Relaxed structures from a DFT study of Bi on Zn's site in ZnO (P63mc)

They can include metastable forms and reference structures, such as a clean host or a free molecule. Learned potentials proposed many of the starting structures, and made any amorphous part.

A periodic cell (BiO150Zn149, charge +2, net moment 1 μB), relaxed in HSEsol:
300
Lattice="16.0773 0 0 -8.0386 13.9233 0 0 0 15.5023" pbc="T T T"
Zn -0.096 1.964 0.03
Zn 3.309 1.964 0.03
Zn 1.606 4.671 0.001
Zn -4.778 10.075 0.03
Zn 7.991 10.075 0.03
Zn -1.584 10.196 0.001
Zn 4.796 10.196 0.001
Zn -3.076 13.023 0.03
Zn 6.289 13.023 0.03
O 0.004 1.847 1.969
O 3.209 1.847 1.969
O 6.42 1.851 1.958
O 9.645 1.856 1.954
O 12.87 1.851 1.958
O -1.609 4.637 1.959
O 1.606 4.632 1.963
O 4.822 4.637 1.959
O 8.037 4.641 1.954
O 11.253 4.641 1.954
O -3.22 7.428 1.959
O -0.003 7.425 1.957
O 3.216 7.425 1.957
O 6.433 7.428 1.959
O 9.645 7.437 1.958
O -4.831 10.22 1.969
O -1.617 10.215 1.963
O 1.606 10.213 1.957
O 4.83 10.215 1.963
O 8.043 10.22 1.969
O -6.432 12.995 2.047
O -3.228 12.996 1.969
O -0.005 12.997 1.959
O 3.217 12.997 1.959
O 6.441 12.996 1.969
Zn 4.833 0.935 2.617
Zn 8.041 0.932 2.581
Zn 11.249 0.932 2.581
Zn 14.457 0.935 2.617
Zn -0.007 3.732 2.601
Zn 3.22 3.732 2.601
Zn 6.435 3.714 2.581
Zn 9.645 3.713 2.577
Zn 12.855 3.714 2.581
Zn -1.608 6.498 2.582
Zn 1.606 6.501 2.579
Zn 4.821 6.498 2.582
Zn 8.039 6.492 2.581
Zn 11.251 6.492 2.581
Zn -3.203 9.268 2.601
Zn 0.002 9.28 2.579
Zn 3.211 9.28 2.578
Zn 6.416 9.267 2.601
Zn 9.645 9.269 2.617
Zn -1.59 12.063 2.601
Zn 1.606 12.066 2.582
Zn 4.802 12.062 2.601
Zn 1.606 1.024 2.685
Zn -4.742 12.019 2.685
Zn 7.954 12.019 2.685
O 8.035 0.928 4.541
O 11.255 0.928 4.541
O 6.428 3.711 4.541
O 9.645 3.713 4.538
O 12.862 3.711 4.541
O -1.61 6.497 4.541
O 1.606 6.494 4.539
O 4.823 6.497 4.541
O 8.038 6.5 4.541
O 11.252 6.5 4.541
O -0.004 9.284 4.539
O 3.217 9.284 4.539
O 1.606 12.068 4.541
O 1.606 0.924 4.602
O 4.814 0.924 4.568
O 14.476 0.924 4.569
O 0 3.703 4.555
O 3.213 3.703 4.555
O -3.225 9.288 4.555
O 6.438 9.288 4.555
O 9.645 9.291 4.568
O -4.828 12.069 4.602
O -1.618 12.071 4.555
O 4.831 12.071 4.555
O 8.041 12.069 4.602
Zn -0.012 1.865 5.216
Zn 3.225 1.865 5.216
Zn 6.437 1.861 5.17
Zn 9.645 1.858 5.16
Zn 12.853 1.861 5.17
Zn -1.613 4.643 5.166
Zn 1.606 4.646 5.171
Zn 4.826 4.643 5.166
Zn 8.039 4.64 5.16
Zn 11.251 4.64 5.161
Zn -3.217 7.421 5.166
Zn 0 7.426 5.159
Zn 3.213 7.426 5.159
Zn 6.43 7.421 5.166
Zn 9.645 7.417 5.17
Zn -4.823 10.197 5.216
Zn -1.605 10.208 5.171
Zn 1.606 10.209 5.159
Zn 4.818 10.208 5.171
Zn 8.035 10.197 5.216
Zn -6.432 12.995 5.242
Zn -3.204 13 5.216
Zn 0.003 12.998 5.166
Zn 3.21 12.998 5.166
Zn 6.417 13 5.216
O 6.43 1.857 7.13
O 9.645 1.857 7.122
O 12.86 1.857 7.13
O -1.61 4.64 7.127
O 1.606 4.642 7.13
O 4.823 4.64 7.127
O 8.038 4.641 7.122
O 11.252 4.641 7.122
O -3.219 7.425 7.127
O -0.002 7.426 7.121
O 3.215 7.426 7.121
O 6.431 7.425 7.127
O 9.645 7.425 7.13
O -1.608 10.21 7.13
O 1.606 10.211 7.121
O 4.821 10.21 7.13
O -0.002 12.997 7.127
O 3.215 12.997 7.127
O 0.004 1.854 7.172
O 3.209 1.854 7.172
O -4.825 10.216 7.172
O 8.037 10.216 7.172
O -6.432 12.995 7.198
O -3.222 12.992 7.172
O 6.434 12.992 7.172
Zn 8.042 0.93 7.745
Zn 11.248 0.93 7.745
Zn 6.433 3.716 7.745
Zn 9.645 3.713 7.741
Zn 12.857 3.716 7.745
Zn -1.607 6.499 7.74
Zn 1.606 6.503 7.741
Zn 4.82 6.499 7.74
Zn 8.037 6.493 7.745
Zn 11.253 6.493 7.745
Zn 0.003 9.28 7.741
Zn 3.209 9.28 7.741
Zn 1.606 12.065 7.74
Zn 1.606 0.933 7.804
Zn 4.834 0.936 7.762
Zn 14.456 0.935 7.762
Zn -0.003 3.727 7.753
Zn 3.216 3.727 7.753
Zn -3.205 9.274 7.753
Zn 6.418 9.274 7.753
Zn 9.645 9.268 7.762
Zn -4.82 12.064 7.804
Zn -1.596 12.061 7.753
Zn 4.809 12.061 7.753
Zn 8.033 12.064 7.804
O 4.832 0.934 9.727
O 8.04 0.929 9.71
O 11.251 0.929 9.71
O 14.458 0.934 9.727
O -0.002 3.724 9.717
O 3.215 3.724 9.717
O 6.431 3.715 9.71
O 9.645 3.713 9.706
O 12.859 3.715 9.71
O -1.606 6.499 9.704
O 1.606 6.501 9.705
O 4.819 6.499 9.704
O 8.037 6.495 9.71
O 11.253 6.495 9.71
O -3.208 9.276 9.717
O 0.002 9.28 9.705
O 3.211 9.28 9.705
O 6.42 9.276 9.717
O 9.645 9.27 9.727
O -1.599 12.062 9.717
O 1.606 12.064 9.704
O 4.812 12.062 9.717
O 1.606 0.925 9.787
O -4.827 12.068 9.787
O 8.04 12.068 9.787
Zn -0.027 1.879 10.318
Zn 3.24 1.879 10.318
Zn 6.447 1.866 10.332
Zn 9.645 1.86 10.324
Zn 12.844 1.866 10.332
Zn -1.617 4.649 10.322
Zn 4.83 4.649 10.322
Zn 8.04 4.639 10.324
Zn 11.25 4.639 10.324
Zn 1.606 4.654 10.325
Zn -3.214 7.414 10.322
Zn 0 7.427 10.32
Zn 3.213 7.427 10.32
Zn 6.427 7.414 10.322
Zn 9.645 7.406 10.332
Zn -4.817 10.177 10.318
Zn -1.598 10.204 10.325
Zn 1.606 10.209 10.32
Zn 4.81 10.204 10.325
Zn 8.03 10.177 10.318
Zn -3.184 13.006 10.318
Zn 0.01 12.998 10.322
Zn 3.203 12.998 10.322
Zn 6.397 13.006 10.318
Zn -6.432 12.995 10.372
O -0.027 1.876 12.299
O 3.24 1.876 12.299
O 6.439 1.862 12.301
O 9.645 1.86 12.291
O 12.851 1.862 12.301
O -1.619 4.646 12.289
O 1.606 4.645 12.293
O 4.832 4.646 12.289
O 8.04 4.64 12.291
O 11.25 4.64 12.291
O -3.218 7.415 12.289
O -0.001 7.426 12.287
O 3.214 7.426 12.287
O 6.431 7.415 12.289
O 9.645 7.415 12.301
O -4.821 10.178 12.299
O -1.606 10.209 12.293
O 1.606 10.21 12.287
O 4.819 10.209 12.293
O 8.034 10.178 12.299
O -3.187 13.008 12.299
O 0.008 13.001 12.289
O 3.205 13.001 12.289
O 6.4 13.008 12.299
O -6.432 12.995 12.441
Zn 1.606 1.009 12.779
Zn -4.755 12.027 12.779
Zn 7.968 12.027 12.779
Zn 4.845 0.941 12.909
Zn 8.047 0.93 12.908
Zn 11.243 0.93 12.908
Zn 14.445 0.941 12.909
Zn -0.01 3.747 12.9
Zn 3.223 3.747 12.9
Zn 6.436 3.721 12.908
Zn 9.645 3.713 12.906
Zn 12.854 3.721 12.908
Zn -1.604 6.5 12.902
Zn 1.606 6.507 12.905
Zn 4.817 6.5 12.902
Zn 8.034 6.488 12.908
Zn 11.256 6.488 12.908
Zn -3.192 9.257 12.9
Zn 0.007 9.278 12.905
Zn 3.206 9.278 12.905
Zn 6.405 9.257 12.9
Zn 9.645 9.256 12.909
Zn -1.575 12.058 12.9
Zn 1.606 12.062 12.902
Zn 4.788 12.058 12.9
O 1.606 1.075 14.843
O -4.697 11.993 14.843
O 7.91 11.993 14.843
O 4.81 0.922 14.888
O 8.036 0.925 14.877
O 11.254 0.925 14.877
O 14.48 0.922 14.888
O 6.426 3.713 14.877
O 9.645 3.713 14.874
O 12.864 3.713 14.877
O -0.005 3.752 14.87
O 3.218 3.752 14.87
O -1.601 6.502 14.869
O 1.606 6.506 14.871
O 4.814 6.502 14.869
O 8.035 6.5 14.877
O 11.255 6.5 14.877
O -3.185 9.26 14.87
O 0.006 9.278 14.871
O 3.207 9.278 14.871
O 6.398 9.26 14.87
O 9.645 9.296 14.888
O -1.573 12.05 14.87
O 1.606 12.058 14.869
O 4.786 12.05 14.87
Bi -6.432 12.995 15.444
Zn 6.451 1.869 15.499
Zn 9.645 1.861 15.493
Zn 12.839 1.869 15.499
Zn 8.041 4.639 15.493
Zn 11.249 4.639 15.493
Zn -1.626 4.666 15.5
Zn 4.839 4.666 15.5
Zn -3.204 7.399 15.5
Zn 0.003 7.428 15.495
Zn 3.21 7.428 15.495
Zn 6.417 7.399 15.5
Zn 9.645 7.401 15.499
Zn 1.606 10.206 15.495
Zn 0.028 12.998 15.5
Zn 3.184 12.998 15.5

A periodic cell (BiO150Zn149, charge +1), relaxed in HSEsol:
300
Lattice="16.0773 0 0 -8.0386 13.9233 0 0 0 15.5023" pbc="T T T"
Zn -0.005 1.845 0.007
Zn 3.218 1.845 0.007
Zn -1.611 4.64 0.016
Zn 4.824 4.64 0.016
Zn -3.229 7.428 0.007
Zn 6.442 7.428 0.008
Zn 9.645 7.427 0
Zn -1.617 10.22 0.008
Zn 1.606 10.213 0.016
Zn 4.83 10.22 0.008
Zn -3.218 12.994 -0.001
Zn 6.431 12.994 0
Zn 1.607 4.569 0.104
Zn -0.063 7.462 0.104
Zn 3.277 7.462 0.105
O -0.002 1.86 1.967
O 3.215 1.86 1.967
O 6.43 1.857 1.959
O 9.645 1.856 1.959
O 12.86 1.857 1.959
O -1.605 4.643 1.975
O 1.607 4.628 2.036
O 4.818 4.643 1.976
O 8.037 4.641 1.959
O 11.253 4.641 1.959
O -3.214 7.423 1.967
O -0.013 7.432 2.036
O 3.226 7.432 2.036
O 6.427 7.423 1.967
O 9.645 7.426 1.96
O -4.823 10.21 1.956
O -1.605 10.209 1.967
O 1.606 10.206 1.976
O 4.818 10.209 1.967
O 8.036 10.21 1.956
O -6.432 12.997 1.956
O -3.217 12.995 1.96
O -0.001 12.995 1.959
O 3.214 12.995 1.959
O 6.43 12.995 1.96
Zn 1.606 0.925 2.581
Zn 4.826 0.926 2.581
Zn 8.039 0.929 2.58
Zn 11.252 0.929 2.58
Zn 14.464 0.926 2.581
Zn -0.016 3.701 2.624
Zn 3.229 3.701 2.624
Zn 6.435 3.71 2.582
Zn 9.645 3.711 2.58
Zn 12.855 3.71 2.582
Zn -1.626 6.491 2.624
Zn 1.607 6.498 2.624
Zn 4.839 6.49 2.624
Zn 8.041 6.495 2.581
Zn 11.249 6.495 2.581
Zn -3.219 9.284 2.581
Zn -0.004 9.301 2.624
Zn 3.217 9.301 2.624
Zn 6.432 9.284 2.582
Zn 9.645 9.284 2.576
Zn -4.826 12.066 2.576
Zn -1.609 12.071 2.581
Zn 1.606 12.073 2.582
Zn 4.822 12.072 2.581
Zn 8.039 12.066 2.576
O 1.606 0.925 4.543
O 4.824 0.928 4.543
O 8.038 0.929 4.542
O 11.252 0.929 4.542
O 14.466 0.928 4.543
O 6.433 3.711 4.543
O 9.645 3.712 4.542
O 12.857 3.711 4.543
O 8.038 6.495 4.543
O 11.252 6.495 4.543
O -3.219 9.283 4.543
O 6.432 9.283 4.543
O 9.645 9.282 4.539
O -4.824 12.067 4.539
O -1.608 12.069 4.543
O 1.606 12.071 4.543
O 4.821 12.069 4.543
O 8.037 12.067 4.539
O -0.002 3.711 4.581
O 3.215 3.711 4.581
O -1.611 6.498 4.581
O 1.606 6.498 4.589
O 4.824 6.498 4.581
O -0.003 9.284 4.581
O 3.215 9.284 4.581
Zn -0.002 1.842 5.167
Zn 3.215 1.842 5.167
Zn 6.432 1.854 5.163
Zn 9.645 1.856 5.162
Zn 12.858 1.855 5.163
Zn -1.621 4.634 5.174
Zn 1.606 4.639 5.196
Zn 4.834 4.634 5.174
Zn 8.04 4.64 5.163
Zn 11.25 4.64 5.163
Zn -3.229 7.432 5.167
Zn -0.003 7.427 5.196
Zn 3.216 7.427 5.196
Zn 6.442 7.432 5.167
Zn 9.645 7.427 5.158
Zn -4.828 10.212 5.159
Zn -1.621 10.218 5.167
Zn 1.606 10.225 5.174
Zn 4.834 10.218 5.167
Zn 8.041 10.212 5.16
Zn -6.432 12.991 5.159
Zn -3.218 12.994 5.158
Zn -0.002 12.998 5.163
Zn 3.214 12.998 5.163
Zn 6.431 12.994 5.158
O -0.002 1.844 7.129
O 3.215 1.844 7.129
O 6.432 1.855 7.127
O 9.645 1.856 7.126
O 12.859 1.855 7.127
O -1.621 4.634 7.135
O 4.834 4.634 7.135
O 8.039 4.64 7.127
O 11.251 4.64 7.127
O -3.228 7.431 7.129
O 6.44 7.431 7.13
O 9.645 7.428 7.122
O -4.828 10.212 7.123
O -1.619 10.217 7.129
O 1.606 10.224 7.135
O 4.832 10.217 7.13
O 8.04 10.212 7.123
O -6.432 12.992 7.123
O -3.219 12.994 7.122
O -0.001 12.997 7.127
O 3.214 12.997 7.127
O 6.431 12.994 7.122
O 1.606 4.643 7.173
O 0 7.425 7.173
O 3.213 7.425 7.173
Zn 1.606 0.919 7.745
Zn 4.828 0.922 7.742
Zn 8.039 0.929 7.745
Zn 11.251 0.929 7.745
Zn 14.462 0.923 7.742
Zn -0.02 3.696 7.728
Zn 3.232 3.696 7.728
Zn 9.645 3.711 7.745
Zn -1.632 6.49 7.728
Zn 4.845 6.49 7.728
Zn 8.045 6.495 7.742
Zn 11.245 6.495 7.742
Zn -3.225 9.287 7.745
Zn -0.006 9.306 7.728
Zn 3.219 9.306 7.728
Zn 6.438 9.287 7.745
Zn 9.645 9.283 7.74
Zn -4.825 12.066 7.74
Zn -1.611 12.075 7.742
Zn 4.824 12.075 7.742
Zn 8.038 12.066 7.74
Zn 6.442 3.706 7.752
Zn 12.848 3.706 7.752
Zn 1.606 6.497 7.779
Zn 1.606 12.081 7.752
O 1.606 0.925 9.71
O 4.831 0.923 9.706
O 8.039 0.929 9.71
O 11.251 0.929 9.71
O 14.459 0.923 9.706
O -0.029 3.693 9.698
O 3.242 3.693 9.698
O 6.438 3.708 9.719
O 9.645 3.71 9.71
O 12.853 3.708 9.719
O -1.64 6.483 9.698
O 4.852 6.483 9.698
O 8.046 6.492 9.706
O 11.244 6.492 9.706
O -3.219 9.284 9.71
O -0.004 9.316 9.698
O 3.217 9.316 9.698
O 6.432 9.283 9.711
O 9.645 9.282 9.706
O -4.825 12.067 9.706
O -1.609 12.077 9.706
O 1.606 12.076 9.719
O 4.821 12.077 9.706
O 8.037 12.067 9.706
O 1.606 6.497 9.8
Zn 1.607 4.569 10.226
Zn -0.064 7.462 10.226
Zn 3.276 7.461 10.226
Zn -0.009 1.834 10.321
Zn 3.222 1.833 10.321
Zn 6.433 1.851 10.329
Zn 9.645 1.856 10.326
Zn 12.857 1.851 10.329
Zn -1.622 4.633 10.326
Zn 4.835 4.633 10.326
Zn 8.044 4.64 10.329
Zn 11.246 4.64 10.329
Zn -3.24 7.43 10.321
Zn 6.453 7.43 10.321
Zn 9.645 7.43 10.324
Zn -4.83 10.213 10.325
Zn -1.625 10.228 10.321
Zn 1.606 10.226 10.326
Zn 4.838 10.228 10.321
Zn 8.042 10.213 10.326
Zn -6.432 12.989 10.325
Zn -3.22 12.993 10.324
Zn -0.004 13.001 10.329
Zn 3.217 13.001 10.329
Zn 6.433 12.993 10.324
O 1.607 4.429 12.221
O -0.184 7.532 12.221
O 3.397 7.532 12.221
O -0.015 1.806 12.288
O 3.228 1.806 12.287
O 6.431 1.857 12.297
O 9.645 1.856 12.292
O 12.859 1.857 12.297
O -1.599 4.647 12.303
O 4.812 4.646 12.303
O 8.038 4.64 12.297
O 11.253 4.64 12.297
O -3.267 7.439 12.288
O 6.48 7.439 12.288
O 9.645 7.433 12.289
O -4.833 10.215 12.29
O -1.646 10.247 12.288
O 1.606 10.2 12.303
O 4.859 10.247 12.288
O 8.046 10.215 12.29
O -6.432 12.985 12.29
O -3.223 12.991 12.289
O -0.001 12.996 12.297
O 3.213 12.996 12.297
O 6.436 12.992 12.289
Zn 1.606 0.907 12.914
Zn 4.841 0.907 12.919
Zn 8.042 0.931 12.913
Zn 11.248 0.931 12.913
Zn 14.449 0.907 12.919
Zn -0.06 3.62 12.928
Zn 3.274 3.62 12.928
Zn 6.44 3.707 12.915
Zn 9.645 3.708 12.913
Zn 12.851 3.707 12.915
Zn -1.719 6.492 12.928
Bi 1.607 6.498 12.904
Zn 4.932 6.492 12.929
Zn 8.065 6.492 12.919
Zn 11.225 6.492 12.919
Zn -3.235 9.293 12.914
Zn 6.448 9.293 12.914
Zn 9.645 9.285 12.912
Zn -0.052 9.381 12.928
Zn 3.264 9.381 12.929
Zn -4.827 12.065 12.912
Zn -1.618 12.094 12.919
Zn 1.606 12.079 12.915
Zn 4.831 12.094 12.919
Zn 8.04 12.065 12.912
O 1.606 0.934 14.88
O 4.824 0.93 14.882
O 8.038 0.929 14.877
O 11.252 0.929 14.877
O 14.466 0.93 14.882
O 0.007 3.719 14.884
O 3.206 3.719 14.884
O 6.422 3.718 14.879
O 9.645 3.712 14.877
O 12.869 3.718 14.879
O -1.6 6.501 14.884
O 4.813 6.501 14.884
O 8.037 6.495 14.882
O 11.253 6.495 14.882
O -3.212 9.279 14.88
O 0 9.273 14.884
O 3.213 9.273 14.884
O 6.425 9.279 14.88
O 9.645 9.28 14.877
O -4.823 12.068 14.877
O -1.606 12.068 14.882
O 1.606 12.058 14.879
O 4.819 12.068 14.882
O 8.036 12.068 14.877
O 1.607 6.498 15.104
Zn 6.434 1.857 15.5
Zn 9.645 1.856 15.499
Zn 12.856 1.857 15.5
Zn 8.039 4.637 15.5
Zn 11.251 4.637 15.5
Zn -4.826 10.211 15.496
Zn 8.039 10.211 15.496
Zn -6.432 12.993 15.495
Zn 0.001 12.998 15.5
Zn 3.211 12.998 15.5
